Relaxed crystal structures

K3NaOs2O9 (P63/mmc), relaxed in r2SCAN:
{"group": "P6_3/mmc", "cell": {"a": 5.973, "c": 14.31}, "sites": [["K", "2b", 0, 0, 0.25], ["K", "4f", "1/3", "2/3", 0.1064], ["Na", "2a", 0, 0, 0], ["Os", "4f", "1/3", "2/3", 0.6496], ["O", "6h", 0.5309, 0.0618, 0.25], ["O", "12k", 0.1814, 0.3628, 0.5912]]}

K3OsO5 (P3121), relaxed in r2SCAN:
{"group": "P3_121", "cell": {"a": 6.185, "c": 14.58}, "sites": [["Os", "3a", 0.3419, 0, "1/3"], ["K", "3b", 0.2893, 0, "5/6"], ["K", "6c", 0.387, 0.0788, 0.582], ["O", "3a", 0.0469, 0, "1/3"], ["O", "6c", 0.4856, 0.3084, 0.3938], ["O", "6c", 0.5472, 0.1362, 0.2388]]}

NaRa3Os2O9 (P-3m1), relaxed in r2SCAN:
{"group": "P-3m1", "cell": {"a": 5.873, "c": 7.245}, "sites": [["Na", "1a", 0, 0, 0], ["Os", "2d", "1/3", "2/3", 0.3405], ["Ra", "1b", 0, 0, 0.5], ["Ra", "2d", "1/3", "2/3", 0.8418], ["O", "3f", 0.5, 0, 0.5], ["O", "6i", 0.1812, 0.8188, 0.1937]]}

NaRa2OsO6 (R-3m), relaxed in r2SCAN:
{"group": "R-3m", "cell": {"a": 5.937, "c": 29.727}, "sites": [["Ra", "6c", 0, 0, 0.1277], ["Ra", "6c", 0, 0, 0.2851], ["Na", "6c", 0, 0, 0.4058], ["Os", "3a", 0, 0, 0], ["Os", "3b", 0, 0, 0.5], ["O", "18h", 0.152, 0.848, 0.4637], ["O", "18h", 0.8162, 0.1838, 0.3695]]}

NaRa2OsO6 (P-3m1), relaxed in r2SCAN:
{"group": "P-3m1", "cell": {"a": 5.94, "c": 14.767}, "sites": [["Os", "1a", 0, 0, 0], ["Na", "1b", 0, 0, 0.5], ["Na", "2d", "1/3", "2/3", 0.1462], ["Os", "2d", "1/3", "2/3", 0.3369], ["Ra", "2c", 0, 0, 0.2527], ["Ra", "2d", "1/3", "2/3", 0.9046], ["Ra", "2d", "1/3", "2/3", 0.5859], ["O", "6i", 0.1496, 0.8504, 0.0732], ["O", "6i", 0.4845, 0.5155, 0.2629], ["O", "6i", 0.1832, 0.8168, 0.4094]]}
